Relaxed structures from a DFT study of a neutral Ge atom on Ga's site in H-covered GaN(0001)-2×2 with N adatoms

They can include metastable forms and reference structures, such as a clean host or a free molecule. Learned potentials proposed many of the starting structures, and made any amorphous part.

A slab (B3F9Ga59GeH15N63), relaxed in r2SCAN+rVV10 with the first 45 atoms held:
150
Lattice="11.0051 0 0 -5.5026 9.5307 0 0 0 27.5" pbc="T T F"
F 0.544 0.077 6
F 2.546 1.078 6
F 7.915 2.021 6
F 6.047 3.254 6
F 8.049 4.255 6
F 2.412 5.198 6
F 0.545 6.431 6
F 2.546 7.432 6
F -3.091 8.375 6
B 1.834 0 6.457
B 7.337 3.177 6.457
B 1.834 6.354 6.457
H 7.337 0 6.987
H -0.917 1.588 6.987
H 4.586 1.588 6.987
H 1.834 3.177 6.987
H -0.917 4.765 6.987
H 4.585 4.765 6.987
H -3.668 6.354 6.987
H -0.917 7.942 6.987
H 4.585 7.942 6.987
N 1.834 0 7.997
N 7.337 0 7.997
N -0.917 1.588 7.997
N 4.586 1.588 7.997
N 1.834 3.177 7.997
N 7.337 3.177 7.997
N -0.917 4.765 7.997
N 4.585 4.765 7.997
N -3.668 6.354 7.997
N 1.834 6.354 7.997
N -0.917 7.942 7.997
N 4.585 7.942 7.997
Ga 3.668 0 8.635
Ga 9.171 0 8.635
Ga 0.917 1.588 8.635
Ga 6.42 1.588 8.635
Ga -1.834 3.177 8.635
Ga 3.668 3.177 8.635
Ga 0.917 4.765 8.635
Ga 6.42 4.765 8.635
Ga -1.834 6.354 8.635
Ga 3.668 6.354 8.635
Ga -4.585 7.942 8.635
Ga 0.917 7.942 8.635
N 3.675 0 10.577
N 9.171 0 10.569
N 0.914 1.594 10.584
N 6.416 1.583 10.577
N -1.828 3.177 10.577
N 3.669 3.177 10.569
N 0.914 4.76 10.577
N 6.416 4.771 10.583
N -1.834 6.354 10.569
N 3.675 6.354 10.577
N 0.914 7.948 10.583
N 6.416 7.936 10.577
Ga 7.337 0.003 11.232
Ga 4.587 1.587 11.226
Ga 10.083 1.59 11.23
Ga 1.835 3.181 11.23
Ga 7.338 3.174 11.215
Ga -0.916 4.765 11.226
Ga 4.582 4.767 11.232
Ga -3.667 6.357 11.231
Ga 1.836 6.351 11.215
Ga -0.92 7.943 11.231
Ga 4.586 7.941 11.226
Ga -3.666 9.526 11.213
N 7.342 0.008 13.175
N 4.586 1.589 13.166
N 10.077 1.587 13.174
N 1.841 3.186 13.175
N 7.341 3.169 13.166
N -0.918 4.767 13.166
N 4.576 4.765 13.175
N 1.839 6.346 13.166
N -3.662 6.361 13.175
N -0.927 7.941 13.175
N 4.585 7.943 13.166
N -3.663 9.521 13.166
Ga 3.675 0.009 13.824
Ga 0.918 1.587 13.772
Ga 6.41 1.59 13.828
Ga -1.832 3.189 13.824
Ga 3.677 3.167 13.829
Ga 0.906 4.77 13.824
Ga 6.421 4.764 13.785
Ga -1.829 6.344 13.833
Ga 3.672 6.363 13.828
Ga 0.918 7.941 13.785
Ga 6.408 7.941 13.824
Ga 3.672 9.518 13.829
N 0.917 1.588 15.698
N 6.42 4.765 15.705
N 0.917 7.942 15.705
N 3.68 0.02 15.784
N 6.396 1.589 15.784
N -1.823 3.197 15.784
N 3.681 3.157 15.787
N 0.894 4.766 15.784
N -1.822 6.333 15.787
N 3.68 6.374 15.784
N 6.396 7.942 15.784
N 3.68 9.51 15.787
Ga 1.829 0.01 16.342
Ga -0.906 1.589 16.342
Ga 1.828 3.168 16.34
Ga 7.326 3.193 16.376
Ga 4.605 4.768 16.376
Ga 7.328 6.337 16.376
Ga 1.826 6.372 16.377
Ga -0.897 7.941 16.376
Ga 1.823 9.515 16.376
Ga 4.588 1.588 16.529
Ga -0.918 4.767 16.529
Ga 4.585 7.94 16.53
N 1.792 0.074 18.278
N -0.832 1.59 18.277
N 1.792 3.105 18.276
N 7.329 3.211 18.283
N 4.619 4.758 18.283
N 7.313 6.331 18.282
N 1.81 6.379 18.283
N -0.884 7.953 18.283
N 1.826 9.499 18.281
N 4.585 1.589 18.728
N -0.917 4.765 18.728
N 4.586 7.944 18.729
Ge 0.918 1.59 18.892
Ga 6.421 4.767 19.013
Ga 0.918 7.944 19.013
Ga 9.088 0.12 19.081
Ga 6.589 1.589 19.06
Ga 9.088 3.057 19.084
Ga 3.606 3.309 19.079
Ga 1.062 4.778 19.08
Ga 3.584 6.207 19.065
Ga -1.919 6.501 19.06
Ga -4.441 7.931 19.081
Ga -1.896 9.399 19.084
N 8.292 1.589 20.263
N 2.731 4.73 20.263
N -2.771 7.976 20.263
H 0.918 1.591 20.433
H 6.422 4.766 20.587
H 0.918 7.944 20.587
H 8.295 1.589 21.28
H 2.73 4.728 21.279
H -2.772 7.979 21.28

A slab (B3F9Ga59GeH15N63, net moment 1 μB), relaxed in r2SCAN+rVV10 with the first 45 atoms held:
150
Lattice="11.0051 0 0 -5.5026 9.5307 0 0 0 27.5" pbc="T T F"
F 0.544 0.077 6
F 2.546 1.078 6
F 7.915 2.021 6
F 6.047 3.254 6
F 8.049 4.255 6
F 2.412 5.198 6
F 0.545 6.431 6
F 2.546 7.432 6
F -3.091 8.375 6
B 1.834 0 6.457
B 7.337 3.177 6.457
B 1.834 6.354 6.457
H 7.337 0 6.987
H -0.917 1.588 6.987
H 4.586 1.588 6.987
H 1.834 3.177 6.987
H -0.917 4.765 6.987
H 4.585 4.765 6.987
H -3.668 6.354 6.987
H -0.917 7.942 6.987
H 4.585 7.942 6.987
N 1.834 0 7.997
N 7.337 0 7.997
N -0.917 1.588 7.997
N 4.586 1.588 7.997
N 1.834 3.177 7.997
N 7.337 3.177 7.997
N -0.917 4.765 7.997
N 4.585 4.765 7.997
N -3.668 6.354 7.997
N 1.834 6.354 7.997
N -0.917 7.942 7.997
N 4.585 7.942 7.997
Ga 3.668 0 8.635
Ga 9.171 0 8.635
Ga 0.917 1.588 8.635
Ga 6.42 1.588 8.635
Ga -1.834 3.177 8.635
Ga 3.668 3.177 8.635
Ga 0.917 4.765 8.635
Ga 6.42 4.765 8.635
Ga -1.834 6.354 8.635
Ga 3.668 6.354 8.635
Ga -4.585 7.942 8.635
Ga 0.917 7.942 8.635
N 3.674 0.001 10.575
N 9.174 0 10.568
N 0.914 1.595 10.583
N 6.417 1.584 10.575
N -1.827 3.177 10.577
N 3.668 3.177 10.567
N 0.915 4.759 10.576
N 6.415 4.771 10.583
N -1.836 6.352 10.568
N 3.675 6.353 10.576
N 0.915 7.946 10.584
N 6.417 7.936 10.577
Ga 7.339 0.005 11.226
Ga -0.919 1.591 11.233
Ga 4.586 1.588 11.223
Ga 1.836 3.181 11.232
Ga 7.339 3.176 11.215
Ga -0.915 4.764 11.226
Ga 4.581 4.766 11.232
Ga 1.838 6.348 11.217
Ga -3.669 6.356 11.233
Ga -0.923 7.942 11.226
Ga 4.586 7.939 11.226
Ga -3.668 9.528 11.215
N 7.347 0.01 13.165
N 4.585 1.59 13.158
N 10.081 1.59 13.177
N 1.844 3.186 13.174
N 7.341 3.174 13.164
N -0.914 4.765 13.163
N 4.572 4.762 13.174
N 1.842 6.341 13.169
N -3.666 6.36 13.177
N -0.931 7.938 13.165
N 4.584 7.94 13.163
N -3.668 9.526 13.164
Ga 3.671 0.01 13.817
Ga 0.922 1.594 13.791
Ga 6.409 1.591 13.817
Ga -1.831 3.189 13.825
Ga 3.676 3.164 13.836
Ga 0.907 4.761 13.832
Ga 6.412 4.764 13.791
Ga -1.83 6.34 13.825
Ga 3.677 6.36 13.832
Ga 0.917 7.943 13.764
Ga 6.407 7.946 13.825
Ga 3.678 9.52 13.825
N 0.928 1.607 15.712
N 6.398 4.765 15.712
N 0.913 7.949 15.675
N 3.676 0.016 15.761
N 6.402 1.59 15.761
N 3.687 3.146 15.786
N -1.826 3.201 15.778
N 0.896 4.756 15.792
N -1.829 6.326 15.776
N 3.687 6.367 15.792
N 6.394 7.947 15.778
N 3.69 9.512 15.776
Ga 1.819 6.38 16.344
Ga -0.902 7.941 16.348
Ga 1.828 9.517 16.348
Ga 1.827 0.022 16.364
Ga -0.893 1.596 16.365
Ga 1.852 3.166 16.405
Ga 7.322 3.194 16.364
Ga 4.586 4.745 16.405
Ga 7.318 6.337 16.365
Ga 4.595 1.571 16.52
Ga -0.921 4.765 16.518
Ga 4.588 7.946 16.518
N 1.795 6.422 18.232
N -0.885 7.927 18.246
N 1.831 9.496 18.246
N 1.808 0.052 18.266
N -0.858 1.613 18.267
N 1.875 3.182 18.338
N 7.304 3.225 18.266
N 4.561 4.733 18.338
N 7.286 6.314 18.267
N 4.618 1.532 18.594
N -0.931 4.771 18.698
N 4.588 7.957 18.698
Ga 9.096 0.159 19.027
Ga 0.927 1.601 19.024
Ga 6.585 1.582 19.009
Ga 9.078 3.04 19.036
Ga 1.048 4.827 19.035
Ga 6.404 4.763 19.024
Ga 3.549 6.272 19.035
Ga -1.935 6.498 19.027
Ga -4.421 7.954 19.036
Ga 0.904 7.965 18.983
Ga -1.911 9.384 19.009
Ge 3.572 3.344 19.276
N 8.25 1.59 20.238
N -2.75 7.947 20.238
N 2.638 4.961 20.286
H 0.895 1.585 20.596
H 6.434 4.782 20.596
H 0.899 7.973 20.558
H 8.243 1.586 21.254
H 2.651 4.939 21.301
H -2.744 7.95 21.254

A slab (B3F9Ga59GeH15N63), relaxed in r2SCAN+rVV10 with the first 45 atoms held:
150
Lattice="11.0051 0 0 -5.5026 9.5307 0 0 0 27.5" pbc="T T F"
F 0.544 0.077 6
F 2.546 1.078 6
F 7.915 2.021 6
F 6.047 3.254 6
F 8.049 4.255 6
F 2.412 5.198 6
F 0.545 6.431 6
F 2.546 7.432 6
F -3.091 8.375 6
B 1.834 0 6.457
B 7.337 3.177 6.457
B 1.834 6.354 6.457
H 7.337 0 6.987
H -0.917 1.588 6.987
H 4.586 1.588 6.987
H 1.834 3.177 6.987
H -0.917 4.765 6.987
H 4.585 4.765 6.987
H -3.668 6.354 6.987
H -0.917 7.942 6.987
H 4.585 7.942 6.987
N 1.834 0 7.997
N 7.337 0 7.997
N -0.917 1.588 7.997
N 4.586 1.588 7.997
N 1.834 3.177 7.997
N 7.337 3.177 7.997
N -0.917 4.765 7.997
N 4.585 4.765 7.997
N -3.668 6.354 7.997
N 1.834 6.354 7.997
N -0.917 7.942 7.997
N 4.585 7.942 7.997
Ga 3.668 0 8.635
Ga 9.171 0 8.635
Ga 0.917 1.588 8.635
Ga 6.42 1.588 8.635
Ga -1.834 3.177 8.635
Ga 3.668 3.177 8.635
Ga 0.917 4.765 8.635
Ga 6.42 4.765 8.635
Ga -1.834 6.354 8.635
Ga 3.668 6.354 8.635
Ga -4.585 7.942 8.635
Ga 0.917 7.942 8.635
N 3.675 -0.001 10.577
N 9.171 0 10.569
N 0.913 1.594 10.584
N 6.417 1.582 10.577
N -1.827 3.177 10.577
N 3.668 3.177 10.569
N 0.914 4.759 10.577
N 6.416 4.771 10.584
N -1.834 6.353 10.569
N 3.675 6.354 10.577
N 0.914 7.947 10.584
N 6.416 7.936 10.577
Ga 7.339 0.002 11.231
Ga 4.586 1.587 11.217
Ga 10.084 1.59 11.233
Ga 1.834 3.181 11.231
Ga 7.34 3.174 11.215
Ga -0.916 4.764 11.228
Ga 4.582 4.768 11.231
Ga 1.837 6.35 11.217
Ga -3.667 6.358 11.233
Ga -0.92 7.942 11.231
Ga 4.586 7.941 11.228
Ga -3.668 9.527 11.214
N 7.342 0.009 13.177
N 4.585 1.589 13.158
N 10.077 1.587 13.175
N 1.842 3.185 13.177
N 7.341 3.167 13.168
N -0.918 4.766 13.166
N 4.575 4.762 13.177
N 1.839 6.345 13.166
N -3.662 6.362 13.175
N -0.928 7.942 13.177
N 4.585 7.943 13.166
N -3.662 9.522 13.168
Ga 3.673 0.011 13.809
Ga 0.916 1.587 13.784
Ga 6.407 1.59 13.809
Ga -1.829 3.187 13.831
Ga 3.676 3.165 13.814
Ga 0.905 4.767 13.831
Ga 6.422 4.765 13.784
Ga -1.828 6.342 13.836
Ga 3.672 6.365 13.831
Ga 0.919 7.939 13.784
Ga 6.408 7.943 13.831
Ga 3.676 9.52 13.836
N 0.917 1.588 15.699
N 6.42 4.766 15.7
N 0.918 7.941 15.7
N 3.704 0.062 15.791
N 6.347 1.589 15.791
N 3.705 3.114 15.794
N -1.831 3.196 15.783
N 0.898 4.759 15.782
N -1.819 6.34 15.786
N 3.683 6.366 15.783
N 6.401 7.949 15.783
N 3.673 9.51 15.785
Ga 1.812 0.022 16.391
Ga -0.903 1.589 16.379
Ga 1.811 3.155 16.389
Ga 7.329 3.208 16.391
Ga 4.616 4.775 16.39
Ga 7.33 6.342 16.38
Ga 1.827 6.366 16.38
Ga -0.886 7.934 16.391
Ga 1.827 9.5 16.389
Ge 4.586 1.588 16.532
Ga -0.917 4.765 16.547
Ga 4.586 7.941 16.547
N 1.812 0.033 18.285
N -0.872 1.589 18.276
N 1.812 3.145 18.283
N 7.32 3.214 18.285
N 4.626 4.769 18.285
N 7.315 6.316 18.276
N 1.812 6.393 18.276
N -0.877 7.94 18.285
N 1.818 9.496 18.283
N 4.586 1.589 18.628
N -0.917 4.765 18.714
N 4.586 7.943 18.714
Ga 0.917 1.59 19.023
Ga 6.42 4.767 19.024
Ga 0.918 7.943 19.023
Ga 9.098 0.142 19.059
Ga 6.603 1.589 19.073
Ga 9.097 3.034 19.062
Ga 3.577 3.335 19.072
Ga 1.077 4.773 19.06
Ga 3.582 6.219 19.062
Ga -1.92 6.489 19.06
Ga -4.425 7.936 19.061
Ga -1.926 9.372 19.078
N 8.272 1.588 20.27
N 2.743 4.78 20.269
N -2.76 7.926 20.271
H 0.904 1.592 20.594
H 6.426 4.779 20.594
H 0.926 7.933 20.594
H 8.27 1.588 21.285
H 2.744 4.779 21.285
H -2.759 7.927 21.286

A slab (B3F9Ga59GeH15N63, net moment 1 μB), relaxed in r2SCAN+rVV10 with the first 45 atoms held:
150
Lattice="11.0051 0 0 -5.5026 9.5307 0 0 0 27.5" pbc="T T F"
F 0.544 0.077 6
F 2.546 1.078 6
F 7.915 2.021 6
F 6.047 3.254 6
F 8.049 4.255 6
F 2.412 5.198 6
F 0.545 6.431 6
F 2.546 7.432 6
F -3.091 8.375 6
B 1.834 0 6.457
B 7.337 3.177 6.457
B 1.834 6.354 6.457
H 7.337 0 6.987
H -0.917 1.588 6.987
H 4.586 1.588 6.987
H 1.834 3.177 6.987
H -0.917 4.765 6.987
H 4.585 4.765 6.987
H -3.668 6.354 6.987
H -0.917 7.942 6.987
H 4.585 7.942 6.987
N 1.834 0 7.997
N 7.337 0 7.997
N -0.917 1.588 7.997
N 4.586 1.588 7.997
N 1.834 3.177 7.997
N 7.337 3.177 7.997
N -0.917 4.765 7.997
N 4.585 4.765 7.997
N -3.668 6.354 7.997
N 1.834 6.354 7.997
N -0.917 7.942 7.997
N 4.585 7.942 7.997
Ga 3.668 0 8.635
Ga 9.171 0 8.635
Ga 0.917 1.588 8.635
Ga 6.42 1.588 8.635
Ga -1.834 3.177 8.635
Ga 3.668 3.177 8.635
Ga 0.917 4.765 8.635
Ga 6.42 4.765 8.635
Ga -1.834 6.354 8.635
Ga 3.668 6.354 8.635
Ga -4.585 7.942 8.635
Ga 0.917 7.942 8.635
N 9.174 0 10.57
N 0.91 1.594 10.582
N 6.421 1.582 10.574
N -1.824 3.177 10.578
N 3.666 3.181 10.566
N 0.912 4.762 10.578
N 6.418 4.774 10.582
N -1.836 6.351 10.57
N 3.673 6.357 10.578
N 0.915 7.945 10.582
N 6.415 7.934 10.578
N -1.83 9.527 10.574
Ga 4.586 1.587 11.205
Ga 10.083 1.59 11.241
Ga 1.829 3.181 11.227
Ga 7.343 3.178 11.21
Ga -0.916 4.764 11.234
Ga 4.584 4.773 11.227
Ga 1.837 6.349 11.225
Ga -3.667 6.359 11.241
Ga -0.918 7.937 11.227
Ga 4.586 7.941 11.234
Ga -3.673 9.526 11.21
Ga 1.839 9.529 11.227
N 4.585 1.589 13.136
N 7.347 0.001 13.167
N 10.075 1.587 13.186
N 1.833 3.185 13.167
N 7.345 3.175 13.158
N -0.918 4.766 13.174
N 4.579 4.771 13.167
N 1.84 6.343 13.178
N -3.661 6.364 13.186
N -0.923 7.934 13.167
N 4.585 7.943 13.174
N -3.671 9.523 13.158
Ga 3.67 0.005 13.777
Ga 0.919 1.587 13.794
Ga 6.414 1.59 13.777
Ga -1.833 3.19 13.842
Ga 3.672 3.171 13.782
Ga 0.905 4.763 13.842
Ga 6.42 4.763 13.794
Ga -1.824 6.344 13.847
Ga 3.676 6.363 13.842
Ga 0.917 7.942 13.794
Ga 6.408 7.947 13.842
Ga 3.672 9.518 13.847
N 3.693 0.042 15.726
N 0.926 1.588 15.712
N 6.371 1.589 15.726
N 3.693 3.134 15.73
N 6.416 4.757 15.712
N 0.913 7.949 15.712
N -1.836 3.199 15.796
N 0.9 4.753 15.797
N -1.814 6.344 15.799
N 3.688 6.363 15.797
N 6.402 7.955 15.796
N 3.667 9.509 15.799
Ga 1.838 0.024 16.407
Ga -0.896 1.589 16.38
Ga 1.838 3.152 16.407
Ga 7.313 3.186 16.407
Ga 4.605 4.75 16.407
Ga 7.326 6.336 16.38
Ga 1.824 6.371 16.38
Ga -0.897 7.958 16.406
Ga 1.81 9.522 16.406
Ge 4.586 1.587 16.47
Ga -0.917 4.765 16.551
Ga 4.586 7.942 16.551
N 1.856 0.045 18.308
N -0.865 1.589 18.274
N 1.856 3.132 18.308
N 7.286 3.18 18.308
N 4.614 4.724 18.308
N 7.31 6.309 18.274
N 1.808 6.399 18.275
N -0.889 7.985 18.308
N 1.784 9.527 18.308
N -0.917 4.765 18.708
N 4.586 7.942 18.708
Ga 0.925 1.589 19.027
Ga 6.415 4.758 19.027
Ga 0.913 7.95 19.027
Ga 9.081 0.154 19.052
Ga 9.081 3.023 19.052
Ga 1.095 4.765 19.052
Ga 3.58 6.199 19.052
Ga -1.923 6.509 19.052
Ga -4.407 7.943 19.052
Ga 6.548 1.589 19.209
Ga 3.604 3.288 19.209
Ga -1.898 9.42 19.209
N 4.585 1.589 19.407
N 8.294 1.588 20.292
N 2.731 4.8 20.292
N -2.771 7.908 20.292
H 0.895 1.588 20.601
H 6.431 4.785 20.601
H 0.928 7.923 20.601
H 8.347 1.588 21.306
H 2.705 4.846 21.306
H -2.797 7.862 21.306

A slab (B3F9Ga59GeH15N63), relaxed in r2SCAN+rVV10 with the first 45 atoms held:
150
Lattice="11.0051 0 0 -5.5026 9.5307 0 0 0 27.5" pbc="T T F"
F 0.544 0.077 6
F 2.546 1.078 6
F 7.915 2.021 6
F 6.047 3.254 6
F 8.049 4.255 6
F 2.412 5.198 6
F 0.545 6.431 6
F 2.546 7.432 6
F -3.091 8.375 6
B 1.834 0 6.457
B 7.337 3.177 6.457
B 1.834 6.354 6.457
H 7.337 0 6.987
H -0.917 1.588 6.987
H 4.586 1.588 6.987
H 1.834 3.177 6.987
H -0.917 4.765 6.987
H 4.585 4.765 6.987
H -3.668 6.354 6.987
H -0.917 7.942 6.987
H 4.585 7.942 6.987
N 1.834 0 7.997
N 7.337 0 7.997
N -0.917 1.588 7.997
N 4.586 1.588 7.997
N 1.834 3.177 7.997
N 7.337 3.177 7.997
N -0.917 4.765 7.997
N 4.585 4.765 7.997
N -3.668 6.354 7.997
N 1.834 6.354 7.997
N -0.917 7.942 7.997
N 4.585 7.942 7.997
Ga 3.668 0 8.635
Ga 9.171 0 8.635
Ga 0.917 1.588 8.635
Ga 6.42 1.588 8.635
Ga -1.834 3.177 8.635
Ga 3.668 3.177 8.635
Ga 0.917 4.765 8.635
Ga 6.42 4.765 8.635
Ga -1.834 6.354 8.635
Ga 3.668 6.354 8.635
Ga -4.585 7.942 8.635
Ga 0.917 7.942 8.635
N 3.675 0 10.578
N 9.171 0 10.57
N 0.913 1.592 10.584
N 6.416 1.582 10.577
N -1.827 3.177 10.578
N 3.67 3.177 10.569
N 0.913 4.761 10.577
N 6.416 4.771 10.584
N -1.834 6.353 10.569
N 3.675 6.354 10.577
N 0.914 7.948 10.583
N 6.417 7.937 10.577
Ga 7.337 0.004 11.233
Ga 4.587 1.586 11.226
Ga 10.083 1.589 11.233
Ga 1.835 3.18 11.22
Ga 7.338 3.173 11.216
Ga -0.918 4.764 11.226
Ga 4.583 4.768 11.23
Ga -3.667 6.357 11.233
Ga 1.837 6.352 11.214
Ga -0.921 7.943 11.232
Ga 4.587 7.942 11.227
Ga -3.666 9.526 11.216
N 7.342 0.009 13.177
N 4.583 1.591 13.169
N 10.081 1.587 13.181
N 1.84 3.184 13.167
N 7.342 3.168 13.166
N -0.915 4.766 13.169
N 4.575 4.763 13.176
N 1.839 6.345 13.167
N -3.661 6.362 13.177
N -0.928 7.941 13.175
N 4.585 7.943 13.164
N -3.665 9.525 13.172
Ga 3.674 0.008 13.832
Ga 0.919 1.589 13.766
Ga 6.409 1.591 13.832
Ga -1.832 3.188 13.832
Ga 3.673 3.168 13.809
Ga 0.908 4.766 13.804
Ga 6.423 4.763 13.784
Ga -1.827 6.344 13.837
Ga 3.674 6.367 13.829
Ga 0.916 7.942 13.784
Ga 6.407 7.942 13.83
Ga 3.674 9.518 13.835
N 0.946 1.638 15.715
N 6.41 4.76 15.701
N 0.918 7.93 15.701
N 3.681 0.017 15.785
N 6.38 1.592 15.785
N -1.826 3.197 15.785
N 3.622 3.155 15.79
N 0.922 4.714 15.787
N -1.812 6.321 15.788
N 3.682 6.377 15.782
N 6.396 7.951 15.783
N 3.688 9.514 15.786
Ga 1.838 0.001 16.39
Ga -0.918 1.593 16.389
Ge 1.826 3.164 16.359
Ga 7.321 3.191 16.388
Ga 4.606 4.782 16.385
Ga 7.328 6.336 16.38
Ga 1.838 6.379 16.385
Ga -0.897 7.936 16.387
Ga 1.823 9.515 16.38
Ga 4.587 1.566 16.566
Ga -0.936 4.755 16.566
Ga 4.588 7.946 16.554
N 1.819 3.152 18.19
N 1.811 0.037 18.285
N -0.874 1.587 18.285
N 7.317 3.21 18.287
N 4.625 4.761 18.28
N 7.316 6.319 18.279
N 1.81 6.386 18.28
N -0.879 7.942 18.287
N 1.813 9.496 18.279
N 4.577 1.585 18.713
N -0.916 4.756 18.713
N 4.582 7.936 18.721
Ga 0.918 1.59 18.995
Ga 6.423 4.766 19.02
Ga 0.916 7.945 19.02
Ga 9.087 0.133 19.07
Ga 6.584 1.586 19.069
Ga 9.084 3.029 19.081
Ga 3.6 3.308 19.055
Ga 1.065 4.772 19.055
Ga 3.582 6.205 19.063
Ga -1.919 6.495 19.068
Ga -4.428 7.936 19.07
Ga -1.92 9.382 19.081
N 2.716 4.705 20.238
N 8.256 1.58 20.274
N -2.76 7.94 20.274
H 0.993 1.721 20.554
H 6.408 4.769 20.592
H 0.926 7.934 20.592
H 8.255 1.579 21.29
H 2.699 4.675 21.254
H -2.76 7.939 21.29

A slab (B3F9Ga59GeH15N63), relaxed in r2SCAN+rVV10 with the first 45 atoms held:
150
Lattice="11.0051 0 0 -5.5026 9.5307 0 0 0 27.5" pbc="T T F"
F 0.544 0.077 6
F 2.546 1.078 6
F 7.915 2.021 6
F 6.047 3.254 6
F 8.049 4.255 6
F 2.412 5.198 6
F 0.545 6.431 6
F 2.546 7.432 6
F -3.091 8.375 6
B 1.834 0 6.457
B 7.337 3.177 6.457
B 1.834 6.354 6.457
H 7.337 0 6.987
H -0.917 1.588 6.987
H 4.586 1.588 6.987
H 1.834 3.177 6.987
H -0.917 4.765 6.987
H 4.585 4.765 6.987
H -3.668 6.354 6.987
H -0.917 7.942 6.987
H 4.585 7.942 6.987
N 1.834 0 7.997
N 7.337 0 7.997
N -0.917 1.588 7.997
N 4.586 1.588 7.997
N 1.834 3.177 7.997
N 7.337 3.177 7.997
N -0.917 4.765 7.997
N 4.585 4.765 7.997
N -3.668 6.354 7.997
N 1.834 6.354 7.997
N -0.917 7.942 7.997
N 4.585 7.942 7.997
Ga 3.668 0 8.635
Ga 9.171 0 8.635
Ga 0.917 1.588 8.635
Ga 6.42 1.588 8.635
Ga -1.834 3.177 8.635
Ga 3.668 3.177 8.635
Ga 0.917 4.765 8.635
Ga 6.42 4.765 8.635
Ga -1.834 6.354 8.635
Ga 3.668 6.354 8.635
Ga -4.585 7.942 8.635
Ga 0.917 7.942 8.635
N 3.676 0.004 10.581
N 9.171 0 10.568
N 0.916 1.596 10.587
N 6.412 1.583 10.581
N -1.828 3.177 10.575
N 3.668 3.177 10.569
N 0.916 4.757 10.581
N 6.413 4.77 10.587
N -1.834 6.354 10.568
N 3.676 6.351 10.581
N 0.914 7.947 10.582
N 6.417 7.937 10.575
Ga 7.338 0.002 11.234
Ga 4.585 1.59 11.214
Ga 10.082 1.59 11.234
Ga 1.837 3.18 11.218
Ga 7.342 3.173 11.219
Ga -0.918 4.764 11.229
Ga 4.582 4.765 11.218
Ga -3.667 6.359 11.234
Ga 1.835 6.353 11.219
Ga -0.92 7.943 11.234
Ga 4.588 7.942 11.229
Ga -3.668 9.524 11.219
N 7.335 0.016 13.174
N -0.918 1.591 13.173
N 4.555 1.642 13.184
N 1.899 3.184 13.192
N 7.346 3.167 13.165
N 4.547 4.714 13.191
N -0.907 4.764 13.164
N 1.838 6.348 13.165
N -3.669 6.356 13.173
N 4.583 7.933 13.164
N -0.93 7.953 13.174
N -3.664 9.518 13.165
Ga 0.914 1.566 13.799
Ga -1.823 3.188 13.846
Ge 3.673 3.169 13.838
Ga 6.44 4.757 13.8
Ga -1.828 6.343 13.846
Ga 0.915 7.947 13.796
Ga 6.405 7.938 13.846
Ga 3.674 9.52 13.846
Ga 6.426 1.597 13.852
Ga 0.901 4.788 13.851
Ga 3.657 6.379 13.851
Ga -1.844 9.529 13.852
N 0.918 1.586 15.702
N 3.678 3.161 15.716
N 6.421 4.764 15.702
N 0.917 7.943 15.705
N 3.679 0.025 15.788
N 6.392 1.592 15.788
N -1.821 3.199 15.788
N 0.89 4.769 15.786
N -1.821 6.332 15.787
N 3.678 6.378 15.786
N 6.393 7.942 15.788
N 3.681 9.508 15.787
Ga 1.823 0.012 16.396
Ga -0.903 1.588 16.391
Ga 1.804 3.163 16.38
Ga 7.332 3.193 16.396
Ga 4.613 4.785 16.381
Ga 7.331 6.341 16.39
Ga 1.822 6.374 16.394
Ga -0.898 7.94 16.392
Ga 1.827 9.513 16.391
Ga 4.595 1.572 16.567
Ga -0.922 4.766 16.565
Ga 4.587 7.946 16.565
N 1.814 0.033 18.29
N -0.872 1.587 18.286
N 1.826 3.141 18.266
N 7.32 3.212 18.289
N 4.622 4.756 18.267
N 7.317 6.315 18.285
N 1.815 6.39 18.288
N -0.876 7.941 18.287
N 1.816 9.495 18.286
N 4.586 1.588 18.708
N -0.913 4.762 18.72
N 4.586 7.937 18.72
Ga 0.923 1.591 19.019
Ga 6.416 4.763 19.019
Ga 0.918 7.943 19.027
Ga 9.092 0.14 19.07
Ga 6.589 1.587 19.073
Ga 9.093 3.032 19.075
Ga 3.59 3.313 19.067
Ga 1.085 4.762 19.063
Ga 3.587 6.206 19.066
Ga -1.915 6.492 19.07
Ga -4.422 7.938 19.072
Ga -1.918 9.383 19.076
N 8.259 1.586 20.275
N 2.757 4.753 20.264
N -2.752 7.936 20.275
H 0.933 1.617 20.59
H 6.39 4.767 20.59
H 0.92 7.941 20.599
H 8.259 1.586 21.291
H 2.758 4.752 21.28
H -2.752 7.936 21.291
